Relaxed point defects in Cu2ZnSnTe2Se2 (C2)

Each is one defect in a periodic cell, named by the atoms that it adds and removes. Nearby atoms may have rearranged, and its site needn't be the most stable one. Unless it was free, the lattice is the bulk crystal's, which may come from another functional.

Cu in place of one Sn atom (Cu13Se12Sn5Te12Zn6, charge -3), relaxed in r2SCAN+rVV10:
48
Lattice="-3.9505 8.8227 -5.2636 3.9505 8.8227 5.2636 5.2267 0 -10.509" pbc="T T T"
Se 2.05 7.283 -13.801
Cu 2.638 11.807 -12.028
Cu 2.719 5.945 -11.895
Te 0.743 10.363 -11.044
Zn 5.125 8.865 -10.473
Zn 5.196 14.821 -10.506
Zn 5.236 3.147 -10.366
Te 3.103 13.295 -9.973
Te 3.223 7.286 -9.802
Cu 1.318 8.804 -9.092
Se -0.524 7.305 -8.568
Se 6.022 10.223 -8.565
Se 5.893 4.46 -8.496
Cu 3.92 5.705 -7.881
Sn 3.919 11.627 -7.883
Sn 3.921 17.543 -7.881
Se 1.947 4.46 -7.267
Se 1.817 10.224 -7.196
Cu 0.106 5.866 -6.726
Cu 6.517 8.807 -6.667
Cu 0.046 11.785 -6.696
Te 4.617 7.285 -5.96
Te -1.897 10.362 -5.796
Te 4.735 13.296 -5.787
Zn 2.603 3.148 -5.397
Zn 2.714 8.863 -5.29
Zn 2.64 14.82 -5.258
Te 0.528 7.41 -4.707
Te 7.099 10.359 -4.715
Te 0.538 13.316 -4.702
Cu 5.12 5.945 -3.866
Cu -1.391 8.841 -3.796
Cu 5.207 11.807 -3.735
Se 3.387 4.341 -3.315
Se 3.401 10.234 -3.33
Sn 1.306 5.742 -2.628
Sn 1.307 11.615 -2.627
Sn 1.307 17.494 -2.627
Se 5.79 7.285 -1.962
Se -0.774 4.34 -1.938
Se -0.788 10.234 -1.926
Cu 4.003 8.842 -1.459
Te 2.083 7.413 -0.548
Te 2.071 13.314 -0.549
Te 4.511 10.361 0.542
Cu 2.568 11.782 1.444
Cu 2.5 5.874 1.474
Se 3.136 7.308 3.315

Cu in place of one Sn atom (Cu13Se12Sn5Te12Zn6, charge -1), relaxed in r2SCAN+rVV10:
48
Lattice="-3.9505 8.8227 -5.2636 3.9505 8.8227 5.2636 5.2267 0 -10.509" pbc="T T T"
Se 2.06 7.286 -13.796
Cu 2.66 11.772 -12.043
Cu 2.681 5.926 -11.881
Te 0.744 10.37 -11.041
Zn 5.217 14.836 -10.504
Zn 5.224 3.163 -10.377
Zn 5.113 8.899 -10.448
Te 3.132 13.283 -9.994
Te 3.218 7.281 -9.805
Cu 1.303 8.8 -9.109
Se -0.522 7.306 -8.564
Se 5.874 4.439 -8.466
Se 6.018 10.229 -8.544
Cu 3.921 5.729 -7.881
Sn 3.919 11.653 -7.884
Sn 3.92 17.543 -7.882
Se 1.967 4.44 -7.296
Se 1.821 10.23 -7.219
Cu 0.119 5.848 -6.749
Cu 6.533 8.801 -6.652
Cu 0.043 11.78 -6.709
Te 4.619 7.281 -5.957
Te -1.9 10.375 -5.782
Te 4.707 13.285 -5.765
Zn 2.615 3.164 -5.385
Zn 2.723 8.9 -5.314
Zn 2.619 14.836 -5.257
Te 0.561 7.407 -4.746
Te 7.097 10.366 -4.719
Te 0.51 13.307 -4.705
Cu 5.158 5.926 -3.881
Cu -1.371 8.817 -3.822
Cu 5.184 11.773 -3.719
Se 3.39 4.364 -3.317
Se 3.392 10.209 -3.316
Sn 1.306 5.766 -2.628
Sn 1.306 11.622 -2.628
Sn 1.306 17.531 -2.627
Se 5.781 7.287 -1.968
Se -0.776 4.364 -1.936
Se -0.779 10.208 -1.939
Cu 3.984 8.818 -1.433
Te 2.051 7.408 -0.508
Te 2.098 13.306 -0.548
Te 4.513 10.375 0.529
Cu 2.49 5.853 1.497
Cu 2.569 11.779 1.457
Se 3.134 7.309 3.312

Cu in place of one Sn atom (Cu13Se12Sn5Te12Zn6, charge -2, atomic moments summing to 0.8 μB), relaxed in r2SCAN+rVV10:
48
Lattice="-3.9505 8.8227 -5.2636 3.9505 8.8227 5.2636 5.2267 0 -10.509" pbc="T T T"
Se 2.055 7.285 -13.796
Cu 2.648 11.79 -12.031
Cu 2.701 5.933 -11.889
Te 0.742 10.364 -11.044
Zn 5.12 8.877 -10.463
Zn 5.212 14.828 -10.503
Zn 5.231 3.151 -10.371
Te 3.122 13.289 -9.98
Te 3.218 7.285 -9.806
Cu 1.313 8.808 -9.098
Se -0.523 7.307 -8.568
Se 6.015 10.228 -8.558
Se 5.879 4.446 -8.477
Cu 3.92 5.722 -7.881
Sn 3.918 11.643 -7.884
Sn 3.92 17.54 -7.882
Se 1.961 4.446 -7.285
Se 1.823 10.228 -7.204
Cu 0.119 5.86 -6.741
Cu 6.526 8.809 -6.663
Cu 0.046 11.783 -6.701
Te 4.622 7.286 -5.957
Te -1.897 10.37 -5.788
Te 4.716 13.292 -5.78
Zn 2.608 3.152 -5.391
Zn 2.718 8.878 -5.298
Zn 2.625 14.828 -5.259
Te 0.546 7.405 -4.723
Te 7.098 10.363 -4.717
Te 0.519 13.31 -4.7
Cu 5.138 5.934 -3.874
Cu -1.381 8.83 -3.807
Cu 5.193 11.79 -3.731
Se 3.387 4.352 -3.316
Se 3.395 10.222 -3.322
Sn 1.306 5.752 -2.628
Sn 1.306 11.619 -2.626
Sn 1.306 17.512 -2.627
Se 5.784 7.286 -1.967
Se -0.774 4.352 -1.938
Se -0.782 10.221 -1.932
Cu 3.994 8.831 -1.447
Te 2.091 13.31 -0.551
Te 2.067 7.407 -0.531
Te 4.511 10.369 0.536
Cu 2.566 11.782 1.449
Cu 2.491 5.864 1.489
Se 3.136 7.309 3.316

Zn in place of one Se atom (Cu12Se11Sn6Te12Zn7, charge -2), loosely relaxed in r2SCAN+rVV10:
48
Lattice="-3.9505 8.8227 -5.2636 3.9505 8.8227 5.2636 5.2267 0 -10.509" pbc="T T T"
Se 2.028 7.312 -13.863
Cu 2.657 5.999 -11.968
Cu 2.939 11.568 -11.781
Te 0.765 10.415 -11.145
Zn 4.904 3.377 -10.292
Te 3.128 13.288 -10.004
Te 3.218 7.437 -9.941
Cu 1.272 8.886 -9.125
Se -0.415 7.224 -8.726
Zn 6.703 4.089 -8.514
Se 6.046 10.247 -8.545
Sn 4.101 5.321 -8.201
Sn 3.895 11.628 -7.863
Sn 3.896 17.532 -7.933
Sn -2.371 8.761 -7.672
Se 1.796 4.334 -7.209
Se 1.706 10.252 -7.212
Cu 0.05 5.92 -6.769
Cu 6.497 8.765 -6.725
Cu -0.08 11.792 -6.67
Te 4.571 7.261 -6.027
Te 4.772 13.284 -5.78
Te -2.131 10.756 -5.507
Zn 2.599 8.866 -5.378
Zn 2.731 14.839 -5.365
Zn 2.546 3.045 -5.3
Te 0.448 7.44 -4.761
Te 6.989 10.314 -4.732
Te 0.712 13.278 -4.736
Cu 5.104 5.897 -3.941
Cu -1.454 8.911 -3.872
Cu 5.111 11.731 -3.755
Se 3.351 4.345 -3.328
Se 3.389 10.104 -3.341
Sn 1.262 5.762 -2.66
Sn 1.369 11.571 -2.624
Se -0.855 4.414 -1.984
Se 5.785 7.245 -2.042
Se -0.626 10.054 -1.907
Cu 4.034 8.783 -1.425
Te 2.088 13.294 -0.571
Te 2.16 7.276 -0.479
Zn -0.008 14.81 -0.044
Zn 0.118 8.83 0.11
Te 4.525 10.266 0.607
Cu 2.605 11.767 1.424
Cu 2.971 5.981 1.556
Se 3.227 7.406 3.376

Zn in place of one Se atom (Cu12Se11Sn6Te12Zn7, charge -4), relaxed in r2SCAN+rVV10:
48
Lattice="-3.9505 8.8227 -5.2636 3.9505 8.8227 5.2636 5.2267 0 -10.509" pbc="T T T"
Se 2.388 6.994 -14.047
Cu 2.654 5.926 -11.941
Cu 2.824 11.535 -11.758
Te 0.651 10.485 -11.038
Zn 5.095 14.872 -10.626
Zn 5.228 8.915 -10.408
Zn 5.031 3.202 -10.261
Te 3.053 13.356 -10.085
Te 3.147 7.465 -9.959
Cu 1.191 8.875 -9.099
Se -0.434 7.135 -8.763
Se 6.022 10.288 -8.564
Zn 6.65 4.087 -8.49
Sn 4.07 5.417 -8.131
Sn 3.869 11.705 -7.879
Sn 4.1 17.3 -7.853
Sn -2.375 8.727 -7.794
Se 1.743 4.406 -7.182
Se 1.69 10.266 -7.207
Cu -0.018 5.959 -6.707
Cu 6.535 8.954 -6.654
Cu -0.106 11.802 -6.69
Te 4.636 7.368 -6.023
Te 4.677 13.363 -5.727
Te -2.062 10.575 -5.598
Zn 2.675 8.946 -5.394
Zn 2.549 14.858 -5.441
Zn 2.479 3.088 -5.309
Te 0.617 7.474 -4.757
Te 0.594 13.281 -4.712
Te 7.03 10.367 -4.575
Cu 5.023 5.927 -3.94
Cu -1.36 8.841 -3.882
Cu 5.081 11.792 -3.735
Se 3.411 10.13 -3.352
Se 3.314 4.339 -3.342
Sn 1.252 5.768 -2.624
Sn 1.4 11.617 -2.551
Se 5.619 7.281 -2.04
Se -0.801 4.35 -1.852
Se -0.703 10.092 -1.938
Cu 3.906 8.819 -1.422
Te 2.015 13.405 -0.459
Te 2.04 7.34 -0.445
Te 4.454 10.32 0.589
Cu 2.578 11.834 1.483
Cu 2.867 6.019 1.552
Se 3.186 7.51 3.33

Zn in place of one Te atom (Cu12Se12Sn6Te11Zn7, charge -2), loosely relaxed in r2SCAN+rVV10:
48
Lattice="-3.9505 8.8227 -5.2636 3.9505 8.8227 5.2636 5.2267 0 -10.509" pbc="T T T"
Se 1.994 7.232 -13.998
Sn 0.156 8.908 -13.003
Cu 2.574 6.021 -11.997
Cu 2.828 11.853 -11.984
Zn 1.112 10.267 -10.814
Zn 5.142 14.756 -10.59
Zn 5.17 3.018 -10.507
Zn 5.195 9.064 -10.533
Te 2.803 8.052 -10.367
Te 3.052 13.24 -9.928
Cu 1.133 8.85 -8.67
Se -0.582 7.25 -8.553
Se 6.104 10.278 -8.592
Se 5.926 4.243 -8.531
Sn 3.622 5.73 -8.224
Sn 3.99 11.628 -7.847
Se 1.845 4.108 -7.011
Se 1.854 10.329 -7.029
Cu 0.122 5.781 -6.713
Cu 6.534 8.795 -6.744
Cu -0.012 11.833 -6.669
Te 4.641 7.283 -5.958
Te -1.894 10.334 -5.836
Te 4.728 13.315 -5.741
Zn 2.631 14.892 -5.394
Zn 3.054 2.798 -5.203
Zn 2.708 8.839 -5.213
Te 0.55 7.387 -4.741
Te 7.074 10.289 -4.745
Te 0.546 13.381 -4.736
Cu -1.42 8.775 -3.861
Cu 5.136 5.964 -3.805
Cu 5.213 11.75 -3.743
Se 3.391 4.383 -3.282
Se 3.415 10.188 -3.283
Sn 1.358 11.661 -2.729
Sn 1.311 5.767 -2.629
Sn 1.237 17.466 -2.637
Se -0.745 10.258 -2.075
Se 5.843 7.406 -2.015
Se -0.81 4.452 -1.905
Cu 3.974 8.815 -1.365
Te 2.043 13.276 -0.576
Te 1.994 7.417 -0.493
Te 4.625 10.386 0.552
Cu 2.453 5.791 1.453
Cu 2.69 11.843 1.46
Se 3.082 7.244 3.264

Zn in place of one Te atom (Cu12Se12Sn6Te11Zn7, charge -4), loosely relaxed in r2SCAN+rVV10:
48
Lattice="-3.9505 8.8227 -5.2636 3.9505 8.8227 5.2636 5.2267 0 -10.509" pbc="T T T"
Se 1.976 7.263 -13.975
Sn 0.112 8.936 -12.977
Cu 2.593 6.073 -11.977
Cu 2.82 11.993 -11.968
Zn 1.242 10.343 -10.789
Zn 5.052 3.04 -10.498
Zn 5.15 14.66 -10.493
Te 2.836 8.153 -10.36
Te 3.154 13.133 -9.767
Cu 1.075 8.834 -8.664
Se -0.636 7.242 -8.552
Se 5.848 4.298 -8.546
Sn 3.517 5.758 -8.224
Sn 4.213 11.286 -7.664
Se 1.836 4.073 -6.97
Se 1.657 10.338 -7.003
Cu 6.559 8.726 -6.77
Cu 0.117 5.795 -6.719
Cu -0.147 11.853 -6.66
Te 4.589 7.303 -5.982
Te -2.032 10.362 -5.828
Te 4.715 13.436 -5.651
Zn 2.606 14.901 -5.412
Zn 2.611 8.87 -5.298
Zn 3.182 2.819 -5.225
Te 6.991 10.268 -4.759
Te 0.494 13.415 -4.757
Te 0.515 7.377 -4.716
Cu 5.18 5.915 -3.88
Cu -1.446 8.808 -3.885
Cu 5.154 11.759 -3.733
Se 3.421 4.38 -3.3
Se 3.368 10.18 -3.313
Sn 1.349 11.694 -2.755
Sn 1.336 5.763 -2.601
Sn 1.192 17.462 -2.624
Se 5.814 7.385 -2.06
Se -0.782 10.341 -2.121
Se -0.849 4.454 -1.933
Cu 3.992 8.822 -1.388
Te 2.078 13.248 -0.579
Te 1.973 7.47 -0.496
Zn -0.026 9.189 -0.063
Te 4.809 10.386 0.491
Cu 2.843 11.831 1.411
Cu 2.408 5.831 1.454
Se 1.357 9.988 1.712
Se 3.126 7.141 3.346

Zn in place of one Sn atom (Cu12Se12Sn5Te12Zn7, charge -2), relaxed in r2SCAN+rVV10:
48
Lattice="-3.9505 8.8227 -5.2636 3.9505 8.8227 5.2636 5.2267 0 -10.509" pbc="T T T"
Se 2.049 7.291 -13.811
Cu 2.649 11.796 -12
Cu 2.699 5.925 -11.926
Te 0.75 10.354 -11.041
Zn 5.146 8.876 -10.482
Zn 5.203 14.824 -10.509
Zn 5.234 3.119 -10.411
Te 3.114 13.293 -9.968
Te 3.195 7.318 -9.857
Cu 1.285 8.809 -9.075
Se -0.538 7.303 -8.56
Se 6.007 10.231 -8.564
Se 5.915 4.424 -8.512
Zn 3.918 5.714 -7.881
Sn 3.921 11.635 -7.878
Sn 3.922 17.537 -7.881
Se 1.923 4.424 -7.246
Se 1.832 10.233 -7.2
Cu 0.095 5.877 -6.717
Cu 6.547 8.814 -6.684
Cu 0.055 11.785 -6.696
Te 4.643 7.317 -5.904
Te -1.884 10.362 -5.801
Te 4.723 13.292 -5.794
Zn 2.614 3.117 -5.352
Zn 2.691 8.878 -5.284
Zn 2.632 14.821 -5.255
Te 0.529 7.414 -4.706
Te 7.094 10.357 -4.721
Te 0.53 13.309 -4.698
Cu 5.138 5.926 -3.834
Cu -1.392 8.843 -3.8
Cu 5.2 11.799 -3.76
Se 3.388 4.344 -3.306
Se 3.398 10.238 -3.323
Sn 1.306 5.744 -2.627
Sn 1.307 11.62 -2.629
Sn 1.306 17.511 -2.627
Se 5.792 7.293 -1.952
Se -0.774 4.344 -1.947
Se -0.783 10.236 -1.935
Cu 4.004 8.844 -1.457
Te 2.076 13.308 -0.553
Te 2.083 7.415 -0.549
Te 4.5 10.362 0.544
Cu 2.56 11.782 1.445
Cu 2.507 5.884 1.468
Se 3.148 7.309 3.307

Sn in place of one Se atom (Cu12Se11Sn7Te12Zn6, charge -2), loosely relaxed in r2SCAN+rVV10:
48
Lattice="-3.9505 8.8227 -5.2636 3.9505 8.8227 5.2636 5.2267 0 -10.509" pbc="T T T"
Se 2.039 7.284 -13.866
Cu 2.684 5.963 -11.97
Cu 2.683 11.478 -11.844
Te 0.658 10.281 -10.965
Zn 5.137 3.137 -10.464
Zn 5.149 14.818 -10.542
Te 3.083 13.226 -10.081
Te 3.18 7.409 -9.923
Cu 1.243 8.76 -8.991
Se -0.554 7.226 -8.578
Sn 6.34 4.254 -8.474
Se 5.99 10.257 -8.53
Sn 4.023 5.603 -7.908
Sn -2.553 8.731 -7.852
Sn 3.89 11.703 -7.864
Sn 3.933 17.553 -7.913
Se 1.768 4.399 -7.17
Se 1.782 10.257 -7.205
Cu -0.033 5.896 -6.67
Cu 6.557 8.817 -6.7
Cu 0.016 11.811 -6.724
Te 4.587 7.451 -5.832
Te -1.924 10.443 -5.782
Te 4.768 13.33 -5.755
Zn 2.575 3.093 -5.289
Zn 2.571 8.969 -5.266
Zn 2.677 14.837 -5.323
Te 0.611 13.331 -4.764
Te 0.5 7.423 -4.711
Te 7.039 10.366 -4.732
Cu 5.175 5.902 -3.888
Cu -1.425 8.858 -3.852
Cu 5.182 11.801 -3.743
Se 3.385 4.371 -3.332
Se 3.364 10.272 -3.319
Sn 1.293 5.754 -2.623
Sn 1.265 11.639 -2.638
Se -0.812 4.378 -2
Se 5.807 7.28 -2.009
Se -0.706 10.087 -1.908
Cu 4.066 8.855 -1.509
Te 2.183 7.417 -0.573
Te 2.004 13.283 -0.539
Zn 0.072 8.857 0.088
Te 4.48 10.332 0.55
Cu 2.549 11.765 1.436
Cu 2.742 6.026 1.45
Se 3.212 7.388 3.308

Sn in place of one Se atom (Cu12Se11Sn7Te12Zn6, charge -1, atomic moments summing to 0.6 μB), relaxed in r2SCAN+rVV10:
48
Lattice="-3.9505 8.8227 -5.2636 3.9505 8.8227 5.2636 5.2267 0 -10.509" pbc="T T T"
Se 2.017 7.303 -13.828
Cu 2.675 5.95 -11.959
Cu 2.825 11.539 -11.784
Te 0.699 10.365 -11.06
Zn 5.157 3.143 -10.514
Zn 5.176 14.825 -10.514
Zn 5.262 8.857 -10.418
Te 3.114 13.264 -9.976
Te 3.144 7.418 -9.925
Cu 1.223 8.847 -9.062
Se -0.542 7.281 -8.604
Sn 6.319 4.235 -8.496
Se 5.996 10.253 -8.541
Sn 3.992 5.636 -7.9
Sn 3.898 17.549 -7.913
Sn 3.91 11.667 -7.845
Se 1.769 4.394 -7.19
Se 1.798 10.26 -7.214
Cu -0.001 5.924 -6.71
Cu 6.538 8.821 -6.695
Cu 0.002 11.778 -6.731
Te 4.581 7.447 -5.819
Te -1.93 10.392 -5.821
Te 4.753 13.31 -5.759
Zn 2.567 3.102 -5.289
Zn 2.565 8.973 -5.257
Zn 2.679 14.843 -5.312
Te 0.635 13.272 -4.762
Te 0.494 7.421 -4.714
Te 7.056 10.36 -4.73
Cu 5.144 5.91 -3.867
Cu -1.443 8.843 -3.863
Cu 5.174 11.779 -3.757
Se 3.372 4.363 -3.318
Se 3.375 10.243 -3.295
Sn 1.28 5.747 -2.635
Sn 1.297 11.63 -2.614
Sn 1.363 17.534 -2.624
Se -0.83 4.376 -2.016
Se 5.787 7.283 -1.987
Se -0.681 10.077 -1.936
Cu 4.014 8.823 -1.469
Te 2.125 7.367 -0.532
Te 2.035 13.314 -0.543
Te 4.476 10.337 0.539
Cu 2.546 11.77 1.417
Cu 2.841 5.995 1.471
Se 3.189 7.374 3.337

Sn in place of one Te atom (Cu12Se12Sn7Te11Zn6, charge -2), relaxed in r2SCAN+rVV10:
48
Lattice="-3.9505 8.8227 -5.2636 3.9505 8.8227 5.2636 5.2267 0 -10.509" pbc="T T T"
Se 2.031 7.276 -13.908
Sn 0.067 8.778 -12.983
Cu 2.664 5.973 -11.987
Cu 2.601 11.88 -11.973
Sn 0.937 10.366 -10.882
Zn 5.097 8.992 -10.534
Te 2.973 7.532 -9.974
Te 3.115 13.335 -9.949
Cu 1.093 8.836 -8.903
Se 6.098 4.344 -8.631
Se 6.012 10.238 -8.581
Se -0.597 7.209 -8.541
Sn 3.902 5.688 -8.038
Sn 3.929 11.639 -7.893
Se 1.81 4.331 -7.178
Se 1.848 10.259 -7.13
Cu 6.582 8.838 -6.716
Cu 0.07 11.839 -6.694
Cu 0.011 5.839 -6.646
Te 4.686 7.344 -5.894
Te -1.823 10.336 -5.848
Te 4.728 13.307 -5.816
Zn 2.756 3.014 -5.305
Zn 2.594 14.804 -5.337
Zn 2.682 8.901 -5.228
Te 0.537 7.431 -4.704
Te 7.161 10.3 -4.707
Te 0.544 13.31 -4.677
Cu 5.116 5.913 -3.82
Cu -1.409 8.842 -3.796
Cu 5.285 11.809 -3.831
Se 3.56 10.204 -3.364
Se 3.357 4.372 -3.301
Sn 1.329 11.465 -2.667
Sn 1.307 17.5 -2.658
Sn 1.297 5.777 -2.61
Se 5.808 7.303 -1.998
Se -0.79 4.374 -1.931
Se -0.967 10.293 -1.942
Cu 4.026 8.836 -1.455
Te 2.014 7.516 -0.558
Te 2.023 13.22 -0.56
Zn 0.028 3.009 -0.014
Zn -0.003 14.805 -0.042
Te 4.531 10.364 0.53
Cu 2.563 5.972 1.399
Cu 2.604 11.776 1.464
Se 3.157 7.305 3.294

Sn in place of one Cu atom (Cu11Se12Sn7Te12Zn6, charge +3), loosely relaxed in r2SCAN+rVV10:
48
Lattice="-3.9505 8.8227 -5.2636 3.9505 8.8227 5.2636 5.2267 0 -10.509" pbc="T T T"
Se 1.927 7.17 -13.768
Cu 2.593 11.799 -11.981
Cu 2.717 5.866 -11.91
Te 0.745 10.358 -11.025
Zn 5.122 3.124 -10.434
Zn 5.242 8.865 -10.395
Te 3.129 7.413 -9.952
Te 3.115 13.283 -9.98
Cu 1.22 8.833 -9.059
Se 6.01 4.386 -8.559
Se -0.529 7.279 -8.583
Se 6.002 10.245 -8.536
Sn 3.911 5.753 -7.872
Sn 3.928 11.65 -7.893
Se 1.835 4.35 -7.196
Se 1.853 10.238 -7.232
Cu 0.013 5.845 -6.77
Cu 6.591 8.847 -6.698
Cu 0.155 11.822 -6.708
Te -1.92 10.47 -5.997
Te 4.715 7.389 -5.788
Te 4.704 13.301 -5.805
Zn 2.605 3.052 -5.251
Zn 2.757 9.056 -5.317
Zn 2.628 14.818 -5.275
Te 0.752 7.287 -4.79
Te 7.057 10.364 -4.716
Te 0.508 13.339 -4.719
Cu 5.156 5.874 -3.796
Sn -1.364 8.809 -3.846
Cu 5.173 11.819 -3.798
Se 3.395 4.338 -3.295
Se 3.43 10.247 -3.301
Sn 1.27 17.405 -2.752
Sn 1.414 11.717 -2.684
Sn 7.754 8.781 -2.573
Sn 1.336 5.673 -2.496
Se -0.797 4.32 -1.968
Se 5.771 7.268 -1.958
Se -0.746 10.349 -1.832
Cu 4.042 8.838 -1.472
Te 2.113 7.45 -0.541
Te 2.096 13.272 -0.507
Zn -0.032 14.733 -0.111
Te 4.472 10.351 0.527
Cu 2.546 5.933 1.453
Cu 2.565 11.737 1.463
Se 3.129 7.305 3.323

Sn in place of one Cu atom (Cu11Se12Sn7Te12Zn6, charge +1), loosely relaxed in r2SCAN+rVV10:
48
Lattice="-3.9505 8.8227 -5.2636 3.9505 8.8227 5.2636 5.2267 0 -10.509" pbc="T T T"
Cu 2.539 11.803 -12.055
Cu 2.677 5.871 -11.938
Te 0.748 10.286 -11.156
Zn 5.265 9.03 -10.45
Te 3.157 7.482 -10.029
Te 2.968 13.227 -10.01
Cu 1.232 8.864 -9.097
Se 6.015 4.38 -8.629
Se -0.525 7.311 -8.617
Se 5.454 15.642 -8.584
Se 6.048 10.282 -8.505
Sn 3.948 5.799 -7.949
Sn 3.936 11.677 -7.912
Se 1.891 4.381 -7.228
Se 1.882 10.23 -7.237
Cu 0.143 5.948 -6.78
Cu 6.624 8.836 -6.694
Cu 0.099 11.731 -6.682
Te 4.726 7.398 -5.81
Te -1.824 10.273 -5.75
Te 4.692 13.262 -5.752
Zn 2.644 3.036 -5.305
Zn 2.744 9.04 -5.278
Zn 2.627 14.835 -5.306
Te 0.709 7.41 -4.77
Te 0.546 13.326 -4.752
Te 7.126 10.345 -4.725
Cu 5.084 5.883 -3.787
Cu 5.245 11.781 -3.78
Se 3.381 4.27 -3.287
Se 3.478 10.254 -3.279
Sn -1.528 8.579 -3.236
Sn 1.54 11.823 -2.664
Sn 1.347 5.724 -2.629
Sn 7.696 8.625 -2.645
Sn 1.33 17.483 -2.645
Se -0.761 4.367 -1.953
Se 5.631 7.278 -1.928
Se -0.525 10.695 -1.677
Cu 3.944 8.882 -1.378
Te 2.033 7.434 -0.567
Te 2.187 13.415 -0.506
Zn -0.147 14.607 -0.264
Zn 0.031 3.022 -0.021
Te 4.494 10.383 0.58
Cu 2.562 5.906 1.385
Cu 2.57 11.822 1.45
Se 3.147 7.305 3.228

Sn in place of one Cu atom (Cu11Se12Sn7Te12Zn6, charge +2, atomic moments summing to 0.7 μB), loosely relaxed in r2SCAN+rVV10:
48
Lattice="-3.9505 8.8227 -5.2636 3.9505 8.8227 5.2636 5.2267 0 -10.509" pbc="T T T"
Se 1.717 6.986 -13.781
Cu 2.57 11.8 -11.996
Cu 2.684 5.849 -11.892
Te 0.75 10.321 -11.066
Zn 5.194 3.078 -10.5
Zn 5.26 8.925 -10.398
Te 3.147 7.435 -9.974
Te 3.049 13.264 -9.974
Cu 1.229 8.833 -9.065
Se 6.007 4.364 -8.586
Se -0.531 7.288 -8.599
Se 6.035 10.265 -8.514
Sn 3.931 5.765 -7.9
Sn 3.942 11.661 -7.896
Se 1.864 4.352 -7.214
Se 1.876 10.233 -7.236
Cu 0.069 5.874 -6.786
Cu 6.626 8.848 -6.694
Cu 0.183 11.826 -6.732
Te -1.853 10.433 -5.967
Te 4.73 7.404 -5.81
Te 4.685 13.267 -5.766
Zn 2.623 3.041 -5.27
Zn 2.746 9.041 -5.294
Zn 2.624 14.818 -5.282
Te 0.728 7.343 -4.806
Te 7.1 10.352 -4.713
Te 0.521 13.327 -4.723
Cu 5.129 5.905 -3.799
Cu 5.204 11.783 -3.783
Sn -1.466 8.777 -3.652
Se 3.389 4.338 -3.311
Se 3.441 10.241 -3.29
Sn 1.461 11.756 -2.662
Sn 1.292 17.441 -2.722
Sn 1.324 5.706 -2.568
Sn 7.728 8.702 -2.593
Se -0.793 4.348 -1.965
Se 5.702 7.273 -1.932
Se -0.628 10.509 -1.707
Cu 3.979 8.848 -1.433
Te 2.076 7.427 -0.543
Te 2.128 13.34 -0.509
Zn -0.096 14.682 -0.166
Te 4.475 10.364 0.535
Cu 2.541 5.907 1.434
Cu 2.573 11.782 1.45
Se 3.14 7.301 3.278

Sn in place of one Zn atom (Cu12Se12Sn7Te12Zn5, charge +2), loosely relaxed in r2SCAN+rVV10:
48
Lattice="-3.9505 8.8227 -5.2636 3.9505 8.8227 5.2636 5.2267 0 -10.509" pbc="T T T"
Se 2.073 7.296 -13.833
Cu 2.635 5.918 -11.962
Cu 2.713 11.748 -11.914
Te 0.757 10.364 -11.052
Te 3.144 7.425 -9.982
Te 3.145 13.309 -9.961
Cu 1.222 8.836 -9.075
Se -0.534 7.285 -8.576
Se 5.991 10.231 -8.552
Se 6.057 4.421 -8.424
Sn 3.852 5.815 -7.852
Sn 3.919 11.646 -7.892
Sn 3.943 17.458 -7.797
Se 1.829 4.35 -7.203
Se 1.85 10.233 -7.232
Cu 0.054 5.888 -6.727
Cu 6.59 8.809 -6.729
Cu 0.118 11.801 -6.719
Te 4.685 7.413 -5.764
Te -1.744 10.274 -5.832
Te 4.699 13.289 -5.805
Zn 2.62 3.055 -5.257
Zn 2.616 8.98 -5.256
Zn 2.616 14.809 -5.256
Te 0.552 7.411 -4.745
Te 6.982 10.276 -4.679
Te 0.534 13.291 -4.704
Cu 5.177 5.888 -3.782
Cu -1.353 8.808 -3.78
Cu 5.127 11.805 -3.788
Se 3.406 4.347 -3.305
Se 3.388 10.236 -3.283
Sn 1.383 5.815 -2.659
Sn 1.292 17.458 -2.717
Sn 1.317 11.646 -2.619
Se -0.823 4.423 -2.083
Se -0.755 10.232 -1.958
Se 5.767 7.287 -1.935
Cu 4.01 8.84 -1.439
Te 2.094 7.421 -0.534
Te 2.089 13.308 -0.547
Sn 0.004 3.056 0
Zn 0.009 8.943 -0.002
Zn 0.003 14.816 -0.002
Te 4.479 10.37 0.538
Cu 2.524 11.75 1.408
Cu 2.593 5.918 1.451
Se 3.163 7.296 3.321
